Relaxed surfaces of Y2Be2O5 (C2/c)

Miller indices refer to the conventional cell with roughly a = 7.3 Å, b = 7.1 Å, c = 7.2 Å, beta = 91.0°. A slab's termination, or an adsorbate's site, needn't be the most stable one. Unless it was free, the lattice is the bulk crystal's, which may come from another functional.

A (100) slab (12 Be, 30 O and 12 Y atoms), relaxed in r2SCAN with the first 22 atoms held:
54
Lattice="7.0123 0 0 0 7.0206 0 0 0 25.8397" pbc="T T F"
O 1.079 2.49 10.726
O 5.933 6.001 10.726
Be 5.084 2.944 11.382
Be 1.928 6.455 11.382
O 5.408 1.371 11.599
O 3.506 3.126 11.599
O 1.604 4.881 11.599
O 3.506 6.637 11.599
Be 1.928 3.308 11.817
Be 5.084 6.818 11.817
O 1.079 0.252 12.473
O 5.933 3.762 12.473
Y 6.69 1.773 13.378
Y 0.322 5.284 13.378
O 1.753 3.062 13.465
O 5.259 6.573 13.465
Y 3.184 0.841 13.553
Y 3.828 4.351 13.553
O 4.585 2.362 14.458
O 2.427 5.873 14.458
Be 1.578 2.816 15.114
Be 5.434 6.327 15.114
O 1.991 1.413 7.855
Be 1.467 2.846 7.893
O 5.021 4.923 7.855
Be 5.546 6.356 7.893
O 6.976 3.043 8.01
O 0.036 6.553 8.01
Be 1.427 0.058 8.195
Be 5.586 3.568 8.195
O 4.642 0.326 8.73
O 2.371 3.837 8.73
Y 3.17 1.759 9.694
O 5.186 3.168 9.718
Y 3.843 5.27 9.694
O 1.826 6.679 9.718
Y 6.62 1.082 9.764
Y 0.393 4.593 9.764
O 1.929 1.245 15.313
O 6.995 3.016 15.346
O 5.083 4.755 15.313
O 0.018 6.527 15.346
Be 5.383 3.135 15.59
Be 1.629 6.645 15.59
O 4.638 0.107 16.298
O 2.375 3.617 16.298
Y 3.08 1.641 17.102
Y 3.933 5.151 17.102
O 5.073 2.901 17.197
O 1.939 6.412 17.197
Y 6.741 0.408 17.387
Y 0.271 3.919 17.387
O 1.034 2.053 18.164
O 5.978 5.563 18.164

A (11-1) slab (24 Be, 60 O and 24 Y atoms), relaxed in r2SCAN with the first 46 atoms held:
108
Lattice="8.5865 0 0 -0.1751 10.2429 0 0 0 27.8338" pbc="T T F"
Y 4.068 1.448 11.695
O 3.496 3.602 11.739
Y 3.98 6.57 11.695
O 3.408 8.724 11.739
O 5.681 4.986 11.828
O 5.594 10.107 11.828
O 7.954 1.247 11.917
O 7.867 6.369 11.917
Y 7.382 3.401 11.961
Y 7.294 8.523 11.961
O 0.982 3.776 12.378
O 0.895 8.898 12.378
Be 6.653 0.806 12.777
Be 6.566 5.927 12.777
Be 2.459 3.609 12.986
Be 2.372 8.73 12.986
O 5.87 2.148 13.181
O 5.782 7.269 13.181
Y 0.987 0.867 13.401
Y 0.9 5.988 13.401
O 2.907 2.289 13.917
O 2.863 4.85 13.917
O 7.157 4.85 13.917
O 2.82 7.41 13.917
O 2.776 9.971 13.917
O 7.069 9.971 13.917
Y 4.827 3.711 14.433
Y 4.74 8.832 14.433
O 8.531 2.43 14.652
O 8.444 7.551 14.652
Be 3.355 0.969 14.848
Be 3.267 6.091 14.848
Be 7.747 3.772 15.057
Be 7.66 8.893 15.057
O 4.832 0.801 15.456
O 4.745 5.923 15.456
Y 7.019 1.176 15.873
O 6.447 3.331 15.917
Y 6.931 6.298 15.873
O 6.359 8.452 15.917
O 0.046 4.714 16.006
O -0.042 9.835 16.006
O 2.319 0.975 16.094
Y 1.746 3.13 16.139
O 2.231 6.097 16.094
Y 1.659 8.251 16.139
O 4.925 1.543 7.671
O 4.826 6.56 7.69
Y 4.264 8.93 7.923
Y 4.7 3.71 8.049
O 2.499 10.202 7.993
Be 3.313 1.348 8.123
O 6.718 4.354 8.223
O 6.548 9.009 8.226
O 2.807 2.76 8.608
Be 3.795 6.415 8.808
Y 6.663 6.587 8.939
Be 7.833 9.06 9.031
Be 7.902 4.009 9.076
O 2.968 7.629 9.111
Y 6.389 1.033 9.237
O 8.479 0.116 9.641
O 0.043 5.254 9.593
O 4.01 5.129 9.724
O -0.13 7.841 9.781
O 4.316 10.179 9.806
O 8.349 2.731 9.852
Y 1.843 9.27 10.09
O 5.452 2.771 10.303
Y 1.839 3.953 10.257
O 5.53 7.755 10.474
Be 0.333 1.325 10.587
Be 0.375 6.421 10.638
Be 4.754 4.087 10.908
Be 4.726 9.119 10.92
O 1.876 1.197 11.15
O 1.803 6.17 11.311
O 3.836 8.651 16.523
O 3.938 3.381 16.684
Be 1.061 0.491 16.926
Be 0.913 5.702 16.914
Be 5.481 3.253 17.247
Be 5.264 8.399 17.195
O 0.109 7.065 17.359
O 0.362 1.806 17.531
Y 3.975 0.625 17.576
Y 3.796 5.551 17.744
O 6.052 1.847 17.982
O 1.323 4.642 18.028
O 5.769 6.979 18.053
O 1.629 9.692 18.109
O 5.921 4.462 18.193
O 5.596 9.567 18.241
Y 8.012 3.544 18.597
O 2.671 7.191 18.723
Be 6.499 0.569 18.757
Be 6.393 5.76 18.803
Y 7.562 8.233 18.895
Be 1.844 8.406 19.026
O 3.007 1.818 19.226
O 7.683 0.224 19.611
O 7.678 5.811 19.608
Be 2.501 3.229 19.711
Y 1.114 0.868 19.785
O 3.14 4.619 19.84
Y 1.375 5.891 19.911
O 0.813 8.261 20.144
O 0.89 3.034 20.163

A (11-2) slab (16 Be, 40 O and 16 Y atoms), relaxed in r2SCAN with the first 30 atoms held:
72
Lattice="5.1222 0 0 0.469 12.2647 0 0 0 26.7607" pbc="T T F"
O 1.363 1.883 11.237
Be 1.556 3.476 11.306
O 3.864 0.167 11.368
Be 1.483 9.155 11.451
Y 2.17 11.944 11.591
Y 1.494 6.197 11.86
O 0.322 4.193 12.037
O 2.883 4.193 12.037
O 0.557 10.325 12.037
Y 4.272 2.189 12.214
Y 4.066 8.707 12.482
Be 4.753 11.495 12.622
O 1.902 8.218 12.706
Be 4.21 4.91 12.767
O 4.404 6.503 12.837
O 3.397 10.918 13.262
O 0.249 0.157 13.499
O 2.692 1.661 13.737
O 1.685 6.076 14.162
Be 1.878 7.669 14.231
O 4.187 4.36 14.292
Be 1.336 1.083 14.376
Y 2.023 3.872 14.516
Y 1.817 10.389 14.785
O 0.41 2.253 14.961
O 0.645 8.386 14.961
O 3.206 8.386 14.961
Y 4.595 6.382 15.138
Y 3.919 0.635 15.407
Be 4.606 3.424 15.547
O 5.237 3.823 7.914
O 2.319 5.644 7.912
O 4.038 8.199 8.461
O 1.447 9.947 8.458
Be 1.101 4.91 8.572
Y 1.877 7.645 8.635
Be 1.619 11.42 8.71
Y 0.866 2.107 8.963
O 5.451 12.241 8.957
Y 3.698 4.624 9.231
Y 4.353 10.118 9.225
O 2.86 12.198 9.246
O 0.29 6.075 9.499
Be 3.767 0.66 9.768
O 1.69 3.954 9.814
Be 4.434 7.307 9.761
O 3.997 2.255 9.914
O 3.035 6.828 10.424
O 0.336 8.302 10.665
O 2.866 9.773 10.916
Be 4.535 9.072 15.66
O 1.734 0.099 15.751
O 4.727 10.676 15.816
O 3.269 2.807 16.249
O 0.526 4.298 16.488
O 2.955 5.806 16.67
Y 2.302 7.904 17.33
O 4.549 8.607 17.316
Be 2.164 11.893 17.32
Be 1.587 5.211 17.374
O 2.026 10.255 17.46
Y 1.539 2.412 17.618
O 0.671 6.462 17.826
O 0.382 0.326 17.943
Y 4.807 10.689 17.914
O 3.024 0.336 18.007
Be 4.692 7.392 18.269
Be 4.286 1.193 18.393
Y 4.079 4.731 18.354
O 2.004 4.242 18.585
O 4.603 2.604 18.741
O 3.477 7.016 19.017
